Relaxed structures: P-4m2 InGaP2(001) [zincblende (100)] on R-3m LaCuO2(01-12)

6 cells of InGaP2(001) on 4 of LaCuO2(01-12), with [100] along [2-1-10]; the film is strained by +1.3% and −3.8% in the plane and +1.3% along its normal. The learned potential PET-MAD placed the film on the substrate, for up to three pairs of terminations. DFT then relaxed up to 6 Å on each side of the interface, with the rest of the substrate held and the rest of the film rigid, and the same atoms of each slab alone.

The interface (24 Cu, 24 Ga, 24 In, 24 La, 48 O and 48 P atoms), relaxed in r2SCAN+rVV10:
192
Lattice="-7.6638 0 0 -3.8319 -12.1079 0 0 0 53.76" pbc="T T F"
O -7.66 -7.459 7.181
O -3.828 -7.459 7.181
O -7.66 -1.405 7.181
O -3.828 -1.405 7.181
La -9.576 -6.258 7.665
La -5.744 -6.258 7.665
La -5.744 -0.204 7.665
La -1.912 -0.204 7.665
Cu -7.657 -9.144 7.757
Cu -3.825 -9.144 7.757
Cu -7.657 -3.09 7.757
Cu -3.825 -3.09 7.757
O -7.659 -10.866 8.261
O -3.827 -10.866 8.261
O -7.659 -4.812 8.261
O -3.827 -4.812 8.261
O -9.575 -6.251 10.015
O -5.743 -6.251 10.015
O -5.743 -0.198 10.015
O -1.911 -0.198 10.015
La -7.663 -10.926 10.659
La -3.832 -10.926 10.659
Cu -9.576 -7.923 10.685
Cu -5.744 -7.923 10.685
La -7.663 -4.872 10.659
La -3.832 -4.872 10.659
Cu -5.744 -1.869 10.685
Cu -1.912 -1.869 10.685
O -9.579 -9.6 11.33
O -5.747 -9.6 11.33
O -5.747 -3.546 11.33
O -1.915 -3.546 11.33
O -7.664 -11.044 13.093
O -3.832 -11.044 13.093
O -7.664 -4.99 13.093
O -3.832 -4.99 13.093
La -9.58 -9.692 13.75
La -5.748 -9.692 13.75
Cu -7.664 -6.665 13.75
Cu -3.832 -6.665 13.75
La -5.748 -3.638 13.75
La -1.916 -3.638 13.75
Cu -7.664 -0.611 13.75
Cu -3.832 -0.611 13.75
O -7.664 -8.34 14.408
O -3.832 -8.34 14.408
O -7.664 -2.286 14.408
O -3.832 -2.286 14.408
O -9.58 -9.832 16.182
O -5.748 -9.832 16.182
O -5.748 -3.777 16.182
O -1.916 -3.777 16.182
Cu -9.58 -11.506 16.84
Cu -5.748 -11.506 16.84
La -7.664 -8.479 16.84
La -3.832 -8.479 16.84
Cu -5.748 -5.452 16.84
Cu -1.916 -5.452 16.84
La -7.664 -2.425 16.84
La -3.832 -2.425 16.84
O -9.58 -7.127 17.497
O -5.748 -7.127 17.497
O -5.748 -1.073 17.497
O -1.916 -1.073 17.497
O -7.664 -2.492 19.244
O -7.663 -8.597 19.294
O -3.832 -8.541 19.299
O -3.831 -2.6 19.284
Cu -3.831 -10.23 19.882
La -9.54 -7.197 19.904
La -5.787 -7.196 19.903
Cu -7.664 -4.148 19.871
Cu -7.664 -10.268 19.982
Cu -3.831 -4.252 19.994
La -5.73 -1.185 19.952
La -1.933 -1.183 19.951
O -3.831 -11.903 20.52
O -7.664 -5.789 20.547
O -7.663 -11.957 20.61
O -3.831 -5.943 20.647
O -5.814 -1.356 22.347
O -1.847 -1.356 22.346
O -9.291 -7.251 22.377
O -6.035 -7.251 22.376
La -3.83 -11.89 22.884
Cu -9.141 -8.979 22.889
Cu -6.184 -8.979 22.886
Cu -5.541 -3.026 22.936
Cu -2.119 -3.026 22.935
La -3.831 -6.492 22.956
La -7.664 -5.563 22.963
O -9.493 -10.699 23.076
O -5.831 -10.698 23.074
La -3.83 -0.035 23.098
O -5.287 -4.678 23.657
O -2.37 -4.679 23.655
Ga -3.828 -4.367 24.996
Ga -7.659 -8.707 25.113
P -7.658 -6.545 25.83
P -7.658 -2.598 25.788
P -3.826 -2.217 25.769
P -3.827 -10.371 25.919
P -3.826 -6.539 25.94
P -7.659 -10.795 25.959
Ga -7.659 -0.446 26.185
In -9.573 -6.498 27.499
In -5.743 -6.498 27.499
In -5.673 -2.501 27.469
In -1.98 -2.501 27.469
In -9.545 -10.484 27.591
In -5.773 -10.484 27.592
P -5.751 -4.48 29.042
P -1.901 -4.48 29.042
P -5.745 -0.467 29.045
P -1.907 -0.467 29.045
P -9.57 -8.476 29.079
P -5.745 -8.476 29.079
Ga -7.657 -8.512 30.418
Ga -3.825 -8.512 30.418
Ga -7.657 -4.476 30.418
Ga -3.825 -4.476 30.418
Ga -7.657 -0.44 30.418
Ga -3.825 -0.44 30.418
P -7.66 -10.53 31.701
P -3.828 -10.53 31.701
P -7.66 -6.494 31.701
P -3.828 -6.494 31.701
P -7.66 -2.458 31.701
P -3.828 -2.458 31.701
In -9.576 -10.528 33.32
In -5.745 -10.528 33.32
In -9.576 -6.492 33.32
In -5.745 -6.492 33.32
In -5.745 -2.457 33.32
In -1.913 -2.457 33.32
P -9.574 -8.511 34.84
P -5.742 -8.511 34.84
P -5.742 -4.475 34.84
P -1.91 -4.475 34.84
P -5.742 -0.439 34.84
P -1.91 -0.439 34.84
Ga -7.657 -8.512 36.201
Ga -3.825 -8.512 36.201
Ga -7.657 -4.476 36.201
Ga -3.825 -4.476 36.201
Ga -7.657 -0.44 36.201
Ga -3.825 -0.44 36.201
P -7.66 -10.53 37.484
P -3.828 -10.53 37.484
P -7.66 -6.494 37.484
P -3.828 -6.494 37.484
P -7.66 -2.458 37.484
P -3.828 -2.458 37.484
In -9.576 -10.528 39.103
In -5.745 -10.528 39.103
In -9.576 -6.492 39.103
In -5.745 -6.492 39.103
In -5.745 -2.457 39.103
In -1.913 -2.457 39.103
P -9.574 -8.511 40.623
P -5.742 -8.511 40.623
P -5.742 -4.475 40.623
P -1.91 -4.475 40.623
P -5.742 -0.439 40.623
P -1.91 -0.439 40.623
Ga -7.657 -8.512 41.984
Ga -3.825 -8.512 41.984
Ga -7.657 -4.476 41.984
Ga -3.825 -4.476 41.984
Ga -7.657 -0.44 41.984
Ga -3.825 -0.44 41.984
P -7.659 -10.532 43.254
P -3.83 -10.526 43.254
P -7.662 -6.49 43.254
P -3.827 -6.496 43.254
P -7.659 -2.46 43.254
P -3.83 -2.454 43.254
In -9.575 -10.525 44.88
In -5.742 -10.525 44.882
In -9.574 -6.489 44.882
In -5.744 -6.489 44.88
In -5.742 -2.453 44.882
In -1.912 -2.453 44.88
P -9.312 -8.508 46.489
P -5.997 -8.507 46.489
P -5.48 -4.472 46.489
P -2.165 -4.471 46.489
P -5.997 -0.435 46.489
P -1.648 -0.436 46.489
Ga -3.822 -8.508 46.62
Ga -7.653 -4.472 46.62
Ga -3.822 -0.436 46.62

The strained slab of P-4m2 InGaP2(001) [zincblende (100)] alone (24 Ga, 24 In and 48 P atoms), relaxed in r2SCAN+rVV10:
96
Lattice="-7.6638 0 0 -3.8319 -12.1079 0 0 0 34.56" pbc="T T F"
Ga -7.659 -0.413 6.85
P -7.657 -10.674 6.918
P -3.828 -10.332 6.918
Ga -7.662 -8.485 6.851
P -3.825 -6.638 6.919
P -7.66 -6.296 6.919
Ga -3.826 -4.449 6.851
P -7.657 -2.602 6.918
P -3.828 -2.26 6.918
In -9.575 -10.503 8.622
In -5.744 -10.504 8.625
In -9.576 -6.468 8.625
In -5.743 -6.468 8.621
In -5.744 -2.431 8.625
In -1.911 -2.432 8.621
P -9.577 -8.486 10.155
P -5.739 -8.485 10.154
P -5.745 -4.45 10.154
P -1.907 -4.449 10.154
P -5.739 -0.412 10.154
P -1.913 -0.415 10.154
Ga -7.658 -8.483 11.508
Ga -3.826 -8.483 11.508
Ga -7.658 -4.447 11.508
Ga -3.826 -4.447 11.508
Ga -7.658 -0.411 11.508
Ga -3.826 -0.411 11.508
P -7.661 -10.502 12.791
P -3.829 -10.502 12.791
P -7.661 -6.466 12.791
P -3.829 -6.466 12.791
P -7.661 -2.43 12.791
P -3.829 -2.43 12.791
In -9.577 -10.5 14.41
In -5.745 -10.5 14.41
In -9.577 -6.464 14.41
In -5.745 -6.464 14.41
In -5.745 -2.428 14.41
In -1.913 -2.428 14.41
P -9.575 -8.482 15.93
P -5.743 -8.482 15.93
P -5.743 -4.446 15.93
P -1.911 -4.446 15.93
P -5.743 -0.41 15.93
P -1.911 -0.41 15.93
Ga -7.658 -8.483 17.291
Ga -3.826 -8.483 17.291
Ga -7.658 -4.447 17.291
Ga -3.826 -4.447 17.291
Ga -7.658 -0.411 17.291
Ga -3.826 -0.411 17.291
P -7.661 -10.502 18.574
P -3.829 -10.502 18.574
P -7.661 -6.466 18.574
P -3.829 -6.466 18.574
P -7.661 -2.43 18.574
P -3.829 -2.43 18.574
In -9.577 -10.5 20.193
In -5.745 -10.5 20.193
In -9.577 -6.464 20.193
In -5.745 -6.464 20.193
In -5.745 -2.428 20.193
In -1.913 -2.428 20.193
P -9.575 -8.482 21.713
P -5.743 -8.482 21.713
P -5.743 -4.446 21.713
P -1.911 -4.446 21.713
P -5.743 -0.41 21.713
P -1.911 -0.41 21.713
Ga -7.658 -8.483 23.074
Ga -3.826 -8.483 23.074
Ga -7.658 -4.447 23.074
Ga -3.826 -4.447 23.074
Ga -7.658 -0.411 23.074
Ga -3.826 -0.411 23.074
P -7.659 -10.503 24.344
P -3.83 -10.498 24.344
P -7.662 -6.462 24.344
P -3.827 -6.468 24.344
P -7.659 -2.432 24.344
P -3.83 -2.426 24.344
In -9.576 -10.497 25.97
In -5.742 -10.497 25.972
In -9.574 -6.461 25.972
In -5.744 -6.461 25.97
In -5.742 -2.425 25.972
In -1.912 -2.425 25.97
P -9.312 -8.48 27.579
P -5.997 -8.478 27.579
P -5.481 -4.444 27.579
P -2.166 -4.442 27.579
P -5.997 -0.406 27.579
P -1.649 -0.408 27.579
Ga -3.822 -8.479 27.71
Ga -7.654 -4.443 27.71
Ga -3.822 -0.407 27.71

The interface (24 Cu, 24 Ga, 24 In, 24 La, 48 O and 48 P atoms), relaxed in r2SCAN+rVV10:
192
Lattice="-7.6638 0 0 -3.8319 -12.1079 0 0 0 56" pbc="T T F"
O -7.66 -7.459 7.606
O -3.828 -7.459 7.606
O -7.66 -1.405 7.606
O -3.828 -1.405 7.606
La -9.576 -6.258 8.09
La -5.744 -6.258 8.09
La -5.744 -0.204 8.09
La -1.912 -0.204 8.09
Cu -7.657 -9.144 8.181
Cu -3.825 -9.144 8.181
Cu -7.657 -3.09 8.181
Cu -3.825 -3.09 8.181
O -7.659 -10.866 8.685
O -3.827 -10.866 8.685
O -7.659 -4.812 8.685
O -3.827 -4.812 8.685
O -9.575 -6.251 10.439
O -5.743 -6.251 10.439
O -5.743 -0.198 10.439
O -1.911 -0.198 10.439
La -7.663 -10.926 11.083
La -3.832 -10.926 11.083
Cu -9.576 -7.923 11.109
Cu -5.744 -7.923 11.109
La -7.663 -4.872 11.083
La -3.832 -4.872 11.083
Cu -5.744 -1.869 11.109
Cu -1.912 -1.869 11.109
O -9.579 -9.6 11.754
O -5.747 -9.6 11.754
O -5.747 -3.546 11.754
O -1.915 -3.546 11.754
O -7.664 -11.044 13.517
O -3.832 -11.044 13.517
O -7.664 -4.99 13.517
O -3.832 -4.99 13.517
La -9.58 -9.692 14.175
La -5.748 -9.692 14.175
Cu -7.664 -6.665 14.175
Cu -3.832 -6.665 14.175
La -5.748 -3.638 14.175
La -1.916 -3.638 14.175
Cu -7.664 -0.611 14.175
Cu -3.832 -0.611 14.175
O -7.664 -8.34 14.832
O -3.832 -8.34 14.832
O -7.664 -2.286 14.832
O -3.832 -2.286 14.832
O -9.58 -9.832 16.606
O -5.748 -9.832 16.606
O -5.748 -3.777 16.606
O -1.916 -3.777 16.606
Cu -9.58 -11.506 17.264
Cu -5.748 -11.506 17.264
La -7.664 -8.479 17.264
La -3.832 -8.479 17.264
Cu -5.748 -5.452 17.264
Cu -1.916 -5.452 17.264
La -7.664 -2.425 17.264
La -3.832 -2.425 17.264
O -9.58 -7.127 17.921
O -5.748 -7.127 17.921
O -5.748 -1.073 17.921
O -1.916 -1.073 17.921
O -7.663 -8.596 19.721
O -3.831 -8.545 19.726
O -3.831 -2.583 19.725
O -7.663 -2.469 19.68
La -9.542 -7.183 20.313
La -5.783 -7.183 20.313
Cu -7.663 -4.127 20.307
Cu -7.663 -10.251 20.448
Cu -3.831 -10.217 20.363
Cu -3.831 -4.239 20.439
La -5.728 -1.155 20.378
La -1.934 -1.155 20.378
O -3.831 -11.891 21.007
O -7.663 -5.78 20.964
O -7.663 -11.941 21.078
O -3.831 -5.94 21.081
O -9.299 -7.329 22.774
O -6.026 -7.329 22.774
O -5.799 -1.385 22.775
O -1.862 -1.384 22.775
Cu -9.223 -9.061 23.237
Cu -6.101 -9.061 23.236
Cu -5.563 -3.079 23.283
Cu -2.097 -3.079 23.282
La -3.83 -11.962 23.372
La -3.83 -6.537 23.375
La -7.662 -5.58 23.361
O -9.498 -10.768 23.566
O -5.826 -10.768 23.566
La -3.83 -0.084 23.575
O -5.365 -4.756 23.941
O -2.294 -4.756 23.94
In -7.66 -8.6 25.466
In -3.829 -4.318 25.513
P -7.659 -2.73 26.305
P -3.828 -10.121 26.396
P -7.659 -6.277 26.382
P -3.827 -2.058 26.404
P -7.66 -10.792 26.529
P -3.827 -6.652 26.451
In -7.659 -0.383 26.857
Ga -9.567 -10.338 27.841
Ga -5.753 -10.338 27.841
Ga -9.58 -6.451 27.787
Ga -5.738 -6.451 27.787
Ga -5.716 -2.515 27.771
Ga -1.939 -2.515 27.771
P -5.737 -4.455 29.13
P -1.918 -4.455 29.13
P -5.765 -0.386 29.094
P -1.891 -0.386 29.093
P -9.562 -8.399 29.167
P -5.758 -8.399 29.167
In -7.66 -8.45 30.751
In -3.828 -8.45 30.751
In -7.66 -4.414 30.751
In -3.828 -4.414 30.751
In -7.66 -0.378 30.751
In -3.828 -0.378 30.751
P -7.657 -10.468 32.27
P -3.825 -10.468 32.27
P -7.657 -6.432 32.27
P -3.825 -6.432 32.27
P -7.657 -2.397 32.27
P -3.825 -2.397 32.27
Ga -9.572 -10.47 33.632
Ga -5.741 -10.47 33.632
Ga -9.572 -6.434 33.632
Ga -5.741 -6.434 33.632
Ga -5.741 -2.398 33.632
Ga -1.909 -2.398 33.632
P -9.575 -8.452 34.915
P -5.744 -8.452 34.915
P -5.744 -4.416 34.915
P -1.912 -4.416 34.915
P -5.744 -0.38 34.915
P -1.912 -0.38 34.915
In -7.66 -8.45 36.534
In -3.828 -8.45 36.534
In -7.66 -4.414 36.534
In -3.828 -4.414 36.534
In -7.66 -0.378 36.534
In -3.828 -0.378 36.534
P -7.657 -10.468 38.053
P -3.825 -10.468 38.053
P -7.657 -6.432 38.053
P -3.825 -6.432 38.053
P -7.657 -2.397 38.053
P -3.825 -2.397 38.053
Ga -9.572 -10.47 39.415
Ga -5.741 -10.47 39.415
Ga -9.572 -6.434 39.415
Ga -5.741 -6.434 39.415
Ga -5.741 -2.398 39.415
Ga -1.909 -2.398 39.415
P -9.575 -8.452 40.698
P -5.744 -8.452 40.698
P -5.744 -4.416 40.698
P -1.912 -4.416 40.698
P -5.744 -0.38 40.698
P -1.912 -0.38 40.698
In -7.66 -8.45 42.317
In -3.828 -8.45 42.317
In -7.66 -4.414 42.317
In -3.828 -4.414 42.317
In -7.66 -0.378 42.317
In -3.828 -0.378 42.317
P -7.681 -10.537 43.841
P -3.791 -10.398 43.847
P -3.849 -6.501 43.841
P -7.623 -6.362 43.847
P -7.681 -2.465 43.841
P -3.791 -2.326 43.847
Ga -5.736 -10.458 45.152
Ga -9.568 -6.422 45.152
Ga -5.736 -2.386 45.152
Ga -9.566 -10.459 45.28
Ga -5.735 -6.423 45.28
Ga -1.903 -2.387 45.28
P -6.512 -8.482 46.515
P -8.792 -8.42 46.494
P -4.96 -4.384 46.494
P -2.68 -4.446 46.515
P -6.512 -0.41 46.515
P -1.128 -0.348 46.494
In -6.165 -10.635 48.439
In -2.333 -6.599 48.439
In -6.165 -2.563 48.439

The strained slab of P-4m2 InGaP2(001) [zincblende (100)] alone (24 Ga, 24 In and 48 P atoms), relaxed in r2SCAN+rVV10:
96
Lattice="-7.6638 0 0 -3.8319 -12.1079 0 0 0 35.84" pbc="T T F"
In -7.656 -8.405 6.71
In -3.824 -4.369 6.713
In -7.656 -0.333 6.711
P -7.656 -10.765 7.056
P -3.824 -10.082 7.058
P -3.824 -6.729 7.06
P -7.656 -6.046 7.056
P -7.656 -2.693 7.056
P -3.824 -2.01 7.06
Ga -9.571 -10.424 8.49
Ga -5.741 -10.423 8.491
Ga -9.571 -6.387 8.491
Ga -5.741 -6.388 8.491
Ga -5.741 -2.351 8.492
Ga -1.907 -2.352 8.491
P -9.562 -8.406 9.801
P -5.748 -8.406 9.802
P -5.73 -4.37 9.802
P -1.916 -4.37 9.802
P -5.748 -0.333 9.802
P -1.898 -0.334 9.801
In -7.655 -8.405 11.42
In -3.823 -8.405 11.42
In -7.655 -4.369 11.42
In -3.823 -4.369 11.42
In -7.655 -0.333 11.42
In -3.823 -0.333 11.42
P -7.652 -10.424 12.94
P -3.821 -10.424 12.94
P -7.652 -6.388 12.94
P -3.821 -6.388 12.94
P -7.652 -2.352 12.94
P -3.821 -2.352 12.94
Ga -9.568 -10.425 14.301
Ga -5.736 -10.425 14.301
Ga -9.568 -6.389 14.301
Ga -5.736 -6.389 14.301
Ga -5.736 -2.353 14.301
Ga -1.904 -2.353 14.301
P -9.571 -8.407 15.584
P -5.739 -8.407 15.584
P -5.739 -4.371 15.584
P -1.907 -4.371 15.584
P -5.739 -0.335 15.584
P -1.907 -0.335 15.584
In -7.655 -8.405 17.203
In -3.823 -8.405 17.203
In -7.655 -4.369 17.203
In -3.823 -4.369 17.203
In -7.655 -0.333 17.203
In -3.823 -0.333 17.203
P -7.652 -10.424 18.723
P -3.821 -10.424 18.723
P -7.652 -6.388 18.723
P -3.821 -6.388 18.723
P -7.652 -2.352 18.723
P -3.821 -2.352 18.723
Ga -9.568 -10.425 20.084
Ga -5.736 -10.425 20.084
Ga -9.568 -6.389 20.084
Ga -5.736 -6.389 20.084
Ga -5.736 -2.353 20.084
Ga -1.904 -2.353 20.084
P -9.571 -8.407 21.367
P -5.739 -8.407 21.367
P -5.739 -4.371 21.367
P -1.907 -4.371 21.367
P -5.739 -0.335 21.367
P -1.907 -0.335 21.367
In -7.655 -8.405 22.986
In -3.823 -8.405 22.986
In -7.655 -4.369 22.986
In -3.823 -4.369 22.986
In -7.655 -0.333 22.986
In -3.823 -0.333 22.986
P -7.676 -10.492 24.51
P -3.786 -10.353 24.516
P -3.844 -6.456 24.51
P -7.618 -6.317 24.516
P -7.676 -2.42 24.51
P -3.786 -2.281 24.516
Ga -5.731 -10.413 25.822
Ga -9.563 -6.377 25.822
Ga -5.731 -2.341 25.822
Ga -9.562 -10.414 25.949
Ga -5.73 -6.378 25.949
Ga -1.898 -2.342 25.949
P -8.787 -8.375 27.163
P -6.507 -8.438 27.184
P -2.675 -4.402 27.184
P -4.955 -4.339 27.163
P -6.507 -0.366 27.184
P -1.123 -0.303 27.163
In -6.16 -10.591 29.108
In -2.328 -6.555 29.108
In -6.16 -2.519 29.108
